Relaxed surfaces of YCa9Cu8O16Cl4 (Cmmm)

Miller indices refer to the conventional cell with roughly a = 5.4 Å, b = 33.6 Å, c = 5.4 Å. A slab's termination, or an adsorbate's site, needn't be the most stable one. Unless it was free, the lattice is the bulk crystal's, which may come from another functional.

A (010) slab (9 Ca, 4 Cl, 8 Cu, 16 O and 1 Y atoms), relaxed in r2SCAN+rVV10:
38
Lattice="5.4404 0 0 0 5.4403 0 0 0 30.0449" pbc="T T F"
Cl 0 0 7.587
Cl 2.72 2.72 7.586
Ca 2.72 0 8.801
Ca 0 2.72 8.819
O 1.358 1.362 10.341
O 4.082 1.362 10.341
O 1.358 4.079 10.341
O 4.082 4.079 10.341
Cu 0 0 10.4
Cu 2.72 2.72 10.4
Ca 2.72 0 11.862
Ca 0 2.72 11.91
Cu 0 0 13.465
O 1.385 1.335 13.513
O 4.055 1.335 13.513
Cu 2.72 2.72 13.465
O 1.385 4.105 13.513
O 4.055 4.105 13.513
Y 2.72 0 15.022
Ca 0 2.72 15.022
O 1.385 1.335 16.532
O 4.055 1.335 16.532
O 1.385 4.105 16.532
O 4.055 4.105 16.532
Cu 0 0 16.579
Cu 2.72 2.72 16.58
Ca 0 2.72 18.135
Ca 2.72 0 18.183
Cu 0 0 19.645
Cu 2.72 2.72 19.645
O 1.358 1.362 19.704
O 4.082 1.362 19.704
O 1.358 4.079 19.704
O 4.082 4.079 19.704
Ca 2.72 0 21.244
Ca 0 2.72 21.226
Cl 0 0 22.458
Cl 2.72 2.72 22.458

A (111) slab (27 Ca, 12 Cl, 24 Cu, 48 O and 3 Y atoms), relaxed in r2SCAN+rVV10 with the first 40 atoms held:
114
Lattice="7.6938 0 0 1.9235 16.8638 0 0 0 26.4914" pbc="T T F"
O 5.77 16.019 11.198
Cu 1.924 2.205 11.512
O 3.847 2.153 11.542
Cu 5.77 2.205 11.512
O 7.694 2.161 11.472
Cu 1.924 5.232 11.86
Cu 5.77 5.232 11.86
O 3.847 5.307 11.866
O 7.694 5.307 11.871
Cl 1.924 7.981 12.175
Cl 5.77 7.983 12.176
Ca 1.924 11.125 12.536
Ca 5.77 11.107 12.534
O 3.844 12.654 12.712
O 7.696 12.654 12.712
Ca 1.924 14.207 12.89
Ca 5.77 14.16 12.885
O 3.882 15.804 13.074
O 7.659 15.804 13.074
Y 3.847 0.439 13.246
Ca 7.694 0.439 13.246
O 1.959 1.938 13.418
O 5.735 1.938 13.418
Ca 7.694 3.535 13.601
Ca 3.847 3.581 13.606
O 1.921 5.087 13.78
O 5.773 5.088 13.779
Ca 3.847 6.634 13.957
Ca 7.694 6.617 13.955
Cl 3.847 9.759 14.316
Cl 7.694 9.76 14.316
O 1.924 12.435 14.62
O 5.77 12.434 14.625
Cu 3.847 12.51 14.632
Cu 7.694 12.509 14.631
O 5.77 15.588 14.949
Cu 3.847 15.536 14.979
Cu 7.694 15.536 14.979
O 1.923 15.58 15.02
O 3.847 1.722 15.294
Cu 1.937 2.573 7.658
Cu 5.757 2.573 7.658
O 7.694 2.346 7.769
O 3.847 2.482 7.767
Cu 1.927 5.768 8.036
Cu 5.767 5.769 8.036
O 3.847 5.788 8.133
O 7.694 5.778 8.118
Cl 1.922 8.673 8.313
Cl 5.772 8.68 8.311
O 3.849 12.889 8.828
O 7.691 12.889 8.829
Ca 1.924 11.395 8.949
Ca 5.77 11.418 8.94
Ca 1.923 14.552 9.183
Ca 5.77 14.606 9.209
O 3.773 16.158 9.227
O 7.768 16.158 9.227
Ca 3.847 0.928 9.437
Y 7.694 0.932 9.473
O 1.883 2.363 9.652
O 5.811 2.363 9.652
Ca 3.847 4.031 9.651
Ca 7.694 4.077 9.672
O 1.92 5.561 9.982
O 5.774 5.563 9.982
Ca 3.848 7.143 10.004
Ca 7.693 7.165 9.989
Cl 3.851 10.182 10.635
Cl 7.69 10.182 10.636
O 1.923 12.856 10.803
Cu 3.846 12.889 10.784
O 5.77 12.884 10.797
Cu 7.695 12.89 10.784
Cu 3.839 15.972 11.138
Cu 7.702 15.972 11.138
O 1.923 15.96 11.164
O 7.694 1.781 15.328
Cu 1.916 1.77 15.354
Cu 5.778 1.77 15.354
Cu 1.923 4.852 15.708
O 3.847 4.857 15.695
Cu 5.771 4.852 15.707
O 7.694 4.885 15.689
Cl 1.927 7.56 15.856
Cl 5.767 7.56 15.857
Ca 1.924 10.576 16.503
Ca 5.77 10.598 16.487
O 3.844 12.179 16.51
O 7.697 12.18 16.51
Ca 1.923 13.664 16.82
Ca 5.77 13.711 16.841
O 3.806 15.378 16.839
O 7.735 15.378 16.839
Y 1.923 16.809 17.018
Ca 5.77 16.813 17.054
O 1.849 1.583 17.265
O 5.845 1.583 17.265
Ca 3.847 3.135 17.283
Ca 7.694 3.189 17.309
Ca 7.693 6.346 17.542
Ca 3.847 6.323 17.551
O 1.926 4.852 17.663
O 5.768 4.852 17.663
Cl 3.846 9.062 18.181
Cl 7.695 9.069 18.179
O 1.923 11.963 18.373
O 5.77 11.953 18.359
Cu 3.85 11.973 18.455
Cu 7.691 11.973 18.455
O 5.77 15.259 18.724
O 1.923 15.396 18.723
Cu 3.861 15.169 18.833
Cu 7.68 15.169 18.833

A (131) slab (27 Ca, 12 Cl, 24 Cu, 48 O and 3 Y atoms), relaxed in r2SCAN+rVV10 with the first 44 atoms held:
114
Lattice="7.6938 0 0 -1.9234 17.7196 0 0 0 26.1214" pbc="T T F"
Cl 0 10.124 11.197
Cl 3.847 10.123 11.196
O -0.035 16.293 11.287
O 3.882 16.293 11.287
Cu 1.923 4.979 11.459
O 3.847 5.05 11.486
Cu 5.77 4.98 11.459
O 0 5.051 11.481
Y 0 0 11.779
Ca 3.847 0 11.779
Cu 0 12.74 12.098
O 1.924 12.67 12.071
Cu 3.847 12.741 12.098
O 5.77 12.668 12.076
O 1.888 1.427 12.27
O 5.806 1.427 12.27
Cl 1.923 7.597 12.361
Cl 5.77 7.595 12.36
Ca 3.847 2.947 12.793
Ca 0 2.991 12.809
Cu 0 15.621 13.09
Cu 3.847 15.621 13.09
O 1.923 15.655 13.139
O 5.77 15.678 13.072
O 1.926 4.424 13.302
O 5.768 4.424 13.303
Ca 1.923 10.57 13.385
Ca 5.77 10.587 13.391
Ca 0 5.896 13.809
Ca 3.847 5.88 13.804
O -0.003 12.043 13.892
O 3.849 12.043 13.892
O 0 0.812 14.055
Cu 1.923 0.846 14.104
O 3.847 0.789 14.122
Cu 5.77 0.846 14.104
Ca 1.923 13.476 14.386
Ca 5.77 13.52 14.401
Cl 0 8.87 14.834
Cl 3.847 8.871 14.834
O 0.035 15.04 14.924
O 3.812 15.04 14.924
Cu 1.923 3.727 15.097
Cu 5.77 3.726 15.096
O 1.989 0.04 7.877
O 5.705 0.04 7.877
O 0 6.166 7.907
O 3.847 6.213 7.906
Cu 1.921 6.331 7.899
Cu 5.773 6.33 7.899
Ca 0 1.056 8.198
Y 3.847 1.082 8.325
Cu 0.001 13.798 8.406
Cu 3.846 13.797 8.406
O 5.77 13.633 8.48
O 1.923 13.654 8.494
O 1.987 2.839 8.687
O 5.707 2.839 8.687
Cl 1.917 9.015 8.66
Cl 5.777 9.015 8.658
Ca 0 4.221 9.161
Ca 3.847 4.285 9.18
Cu 0.001 16.847 9.454
Cu 3.846 16.847 9.454
O 1.923 16.915 9.594
O 5.77 16.909 9.619
O 1.924 5.811 9.749
O 5.77 5.811 9.748
Ca 5.771 11.74 9.792
Ca 1.923 11.755 9.798
Ca 0 7.283 10.032
Ca 3.847 7.319 10.023
O 0.001 13.208 10.269
O 3.846 13.207 10.269
Cu 1.922 2.154 10.45
Cu 5.772 2.154 10.45
O 0 2.033 10.487
O 3.847 2.033 10.467
Ca 5.77 14.705 10.643
Ca 1.923 14.738 10.663
O 0 3.81 15.112
O 3.847 3.805 15.107
Y 1.923 16.429 15.498
Ca 5.77 16.432 15.493
O 1.923 11.33 15.686
O 5.77 11.29 15.702
Cu -0.001 11.427 15.733
Cu 3.848 11.427 15.733
O 1.955 0.244 15.861
O 5.739 0.244 15.861
Cl 1.922 6.41 15.884
Cl 5.772 6.407 15.882
Ca 0 1.637 16.443
Ca 3.847 1.694 16.468
O 5.77 14.185 16.81
O 1.923 14.285 16.778
Cu -0.018 14.429 16.897
Cu 3.864 14.429 16.897
O 1.931 3.363 17.033
O 5.763 3.365 17.033
Ca 5.772 9.143 16.973
Ca 1.924 9.188 17.005
Ca 0.002 4.755 17.202
Ca 3.845 4.782 17.197
O 0.021 10.921 17.616
O 3.825 10.921 17.617
O 1.923 17.321 17.606
O 5.77 17.395 17.679
Ca 5.77 12.189 17.791
Ca 1.923 12.25 17.763
Cu -0.018 17.187 17.76
Cu 3.865 17.187 17.76
Cl -0.001 7.579 18.383
Cl 3.849 7.578 18.384

A (131) slab (27 Ca, 12 Cl, 24 Cu, 48 O and 3 Y atoms, net moment 1 μB), relaxed in r2SCAN+rVV10 with the first 46 atoms held:
114
Lattice="7.6938 0 0 -1.9234 17.7196 0 0 0 26.2116" pbc="T T F"
Cl 0 10.124 11.197
Cl 3.847 10.123 11.196
O -0.035 16.293 11.287
O 3.882 16.293 11.287
Cu 1.923 4.979 11.459
O 3.847 5.05 11.486
Cu 5.77 4.98 11.459
O 0 5.051 11.481
Y 0 0 11.779
Ca 3.847 0 11.779
Cu 0 12.74 12.098
O 1.924 12.67 12.071
Cu 3.847 12.741 12.098
O 5.77 12.668 12.076
O 1.888 1.427 12.27
O 5.806 1.427 12.27
Cl 1.923 7.597 12.361
Cl 5.77 7.595 12.36
Ca 3.847 2.947 12.793
Ca 0 2.991 12.809
Cu 0 15.621 13.09
Cu 3.847 15.621 13.09
O 1.923 15.655 13.139
O 5.77 15.678 13.072
O 1.926 4.424 13.302
O 5.768 4.424 13.303
Ca 1.923 10.57 13.385
Ca 5.77 10.587 13.391
Ca 0 5.896 13.809
Ca 3.847 5.88 13.804
O -0.003 12.043 13.892
O 3.849 12.043 13.892
O 0 0.812 14.055
Cu 1.923 0.846 14.104
O 3.847 0.789 14.122
Cu 5.77 0.846 14.104
Ca 1.923 13.476 14.386
Ca 5.77 13.52 14.401
Cl 0 8.87 14.834
Cl 3.847 8.871 14.834
O 0.035 15.04 14.924
O 3.812 15.04 14.924
Cu 1.923 3.727 15.097
Cu 5.77 3.726 15.096
O 0 3.797 15.123
O 3.847 3.799 15.119
O 5.729 0.07 7.73
O -0.007 6.205 7.917
O 3.844 6.239 7.926
Cu 1.916 6.382 7.889
Cu 5.768 6.394 7.884
Ca 7.564 1.175 8.266
Y 4.03 1.201 8.373
Cu -0.001 13.873 8.419
Cu 3.847 13.869 8.422
O 2.004 2.385 8.494
O 1.923 13.727 8.506
O 5.77 13.697 8.488
O 5.705 2.783 8.676
Cl 1.917 8.958 8.673
Cl 5.774 8.988 8.663
Ca -0.045 4.301 9.188
Ca 3.865 4.343 9.198
Cu 3.858 16.811 9.334
Cu -0.012 16.839 9.358
O 1.858 17.015 9.479
O 5.817 16.98 9.542
O 1.912 5.655 9.694
O 5.771 5.751 9.724
Ca 1.923 11.805 9.815
Ca 5.771 11.783 9.807
Ca -0.007 7.305 10.057
Ca 3.854 7.334 10.052
O 0.001 13.215 10.274
O 3.847 13.215 10.272
Cu 1.929 2.047 10.402
O 0.007 2.073 10.477
O 3.858 2.087 10.479
Cu 5.783 2.195 10.505
Ca 5.784 14.731 10.66
Ca 1.906 14.777 10.678
Y 1.928 16.435 15.507
Ca 5.771 16.441 15.503
O 5.766 11.335 15.695
O 1.927 11.363 15.69
Cu 3.848 11.367 15.718
Cl 1.92 6.397 15.85
Cl 5.771 6.396 15.848
Cu -0.002 11.473 15.784
O 1.955 0.238 15.865
O 5.74 0.237 15.87
Ca 0.002 1.681 16.453
Ca 3.846 1.726 16.474
O 1.868 14.348 16.651
O 5.831 14.258 16.655
Cu -0.011 14.409 16.768
Cu 3.868 14.401 16.838
O 1.926 3.353 17.023
O 5.768 3.354 17.023
Ca 1.938 9.233 17.038
Ca 5.735 9.215 17.024
Ca 0 4.799 17.213
Ca 3.846 4.815 17.215
O 3.839 10.631 17.506
O 0.01 10.952 17.624
O 1.923 17.362 17.607
O 5.773 17.442 17.681
Cu -0.018 17.245 17.75
Cu 3.867 17.247 17.753
Ca 2.077 12.313 17.868
Ca 5.613 12.282 17.882
Cl 3.843 7.412 18.402
Cl -0.006 7.527 18.366
O 3.849 13.477 18.404

A (171) slab (36 Ca, 16 Cl, 32 Cu, 64 O and 4 Y atoms), relaxed in r2SCAN+rVV10:
152
Lattice="7.6938 0 0 -1.9234 21.4936 0 0 0 27.1636" pbc="T T F"
O 5.773 18.841 7.617
O 1.926 18.855 7.631
Cu 0.004 19.021 7.602
Cu 3.847 19.021 7.602
Ca 3.837 7.036 8.311
Ca -0.005 7.118 8.307
Ca 1.926 16.694 8.345
Ca 5.773 16.683 8.34
O 1.995 1.527 8.416
O 5.698 1.526 8.416
O 3.843 4.747 8.541
O -0.003 4.873 8.545
Cu 1.906 4.736 8.586
Cu 5.781 4.737 8.587
Cl 0 14.617 8.681
Cl 3.854 14.616 8.68
O 1.943 8.178 8.846
O 5.735 8.158 8.835
Ca -0.001 2.325 9.035
Cl 5.782 11.446 9.09
Cl 1.933 11.473 9.109
Y 3.847 2.328 9.155
O 0.007 17.84 9.205
O 3.845 17.84 9.205
Cu 1.927 0.09 9.596
Cu 5.767 0.089 9.595
O 0 0.074 9.817
O 3.847 0.07 9.796
Ca 3.854 9.744 9.981
Ca 0.016 9.793 10.049
Ca 1.925 19.202 10.039
Ca 5.772 19.166 10.007
O 1.945 3.733 10.314
O 5.743 3.733 10.313
Cu 1.919 7.221 10.522
Cu 5.767 7.216 10.518
O -0.004 7.333 10.582
O 3.842 7.276 10.585
O 1.926 16.591 10.65
O 5.773 16.622 10.658
Cu 0.003 16.679 10.699
Cu 3.849 16.68 10.699
Ca 1.93 14.137 11.042
Ca -0.003 4.843 11.11
Ca 5.772 14.158 11.061
O -0.046 20.337 11.116
O 3.894 20.336 11.115
Ca 3.844 4.883 11.159
O 3.845 2.428 11.611
O -0.002 2.402 11.661
Cu 1.919 2.47 11.668
Cu 5.771 2.471 11.668
Cl 3.858 12.13 11.849
Cl -0.001 12.126 11.856
Y -0.001 0.026 12.102
Ca 3.846 0.012 12.129
O -0.006 15.355 12.071
O 3.859 15.358 12.072
O 1.912 6.197 12.154
O 5.774 6.196 12.153
Cl 1.938 9.406 12.203
Cl 5.76 9.403 12.193
Cu 0.001 19.06 12.541
Cu 3.848 19.06 12.541
O 1.924 19.087 12.606
O 5.771 19.141 12.58
Ca 1.926 16.562 13.043
O 1.882 1.191 13.088
O 5.81 1.19 13.088
Ca -0.005 7.312 13.051
Ca 3.846 7.323 13.064
Ca 5.773 16.596 13.071
O -0.003 4.904 13.603
Cu 1.918 4.878 13.552
O 3.843 4.898 13.592
Cu 5.769 4.879 13.554
Cu 0.005 14.206 13.611
O 1.927 14.18 13.561
Cu 3.848 14.204 13.61
O 5.774 14.186 13.571
Ca -0.002 2.522 14.121
Ca 3.845 2.487 14.092
Ca 1.929 11.771 14.113
Ca 5.771 11.761 14.1
O 0.042 17.893 14.076
O 3.807 17.893 14.076
Cu 1.923 0.023 14.623
Cu 5.77 0.023 14.623
O 1.923 21.437 14.584
O 5.77 21.491 14.558
Cl -0.014 9.678 14.961
Cl 3.857 9.681 14.97
O 0.011 12.887 15.01
O 3.843 12.888 15.011
Ca 5.771 19.071 15.035
O 1.93 3.728 15.093
O 5.758 3.726 15.092
Y 1.924 19.058 15.062
Cl 1.925 6.957 15.308
Cl 5.759 6.954 15.314
Cu 0.004 16.613 15.496
Cu 3.847 16.613 15.496
O 1.925 16.682 15.503
O 5.772 16.656 15.553
Ca 5.774 14.2 16.005
O 0.046 20.241 16.048
O 3.8 20.241 16.048
Ca -0.006 4.946 16.122
Ca 3.845 4.925 16.103
Ca 1.926 14.241 16.053
Cu 1.92 2.405 16.465
Cu 5.768 2.404 16.465
O -0.003 2.492 16.514
O 3.844 2.462 16.506
O 1.927 11.75 16.581
O 5.775 11.808 16.578
Cu 0.005 11.863 16.642
Cu 3.851 11.868 16.646
O -0.021 15.351 16.849
O 3.874 15.351 16.85
Ca 1.908 9.291 17.115
Ca 5.769 21.375 17.124
Ca 5.763 9.34 17.183
Ca 1.922 21.411 17.157
O 1.923 19.01 17.346
O 5.77 19.014 17.368
Cu -0.003 18.994 17.568
Cu 3.85 18.994 17.568
O 1.917 1.244 17.958
O 5.772 1.244 17.959
Y 5.771 16.756 18.008
Cl -0.01 7.611 18.054
Cl 3.835 7.637 18.073
Ca 1.924 16.759 18.129
O -0.019 10.905 18.317
O 3.882 10.926 18.328
Cl 1.923 4.467 18.483
Cl 5.763 4.467 18.484
O 1.926 14.21 18.619
Cu 0.017 14.348 18.578
Cu 3.836 14.347 18.576
O 5.774 14.336 18.623
O -0.071 17.557 18.747
O 3.919 17.558 18.748
Ca -0.003 2.389 18.819
Ca 3.844 2.401 18.824
Ca 1.928 11.966 18.857
Ca 5.781 12.048 18.852
O -0.002 0.229 19.533
O 3.844 0.242 19.547
Cu 1.919 0.063 19.561
Cu 5.77 0.063 19.561
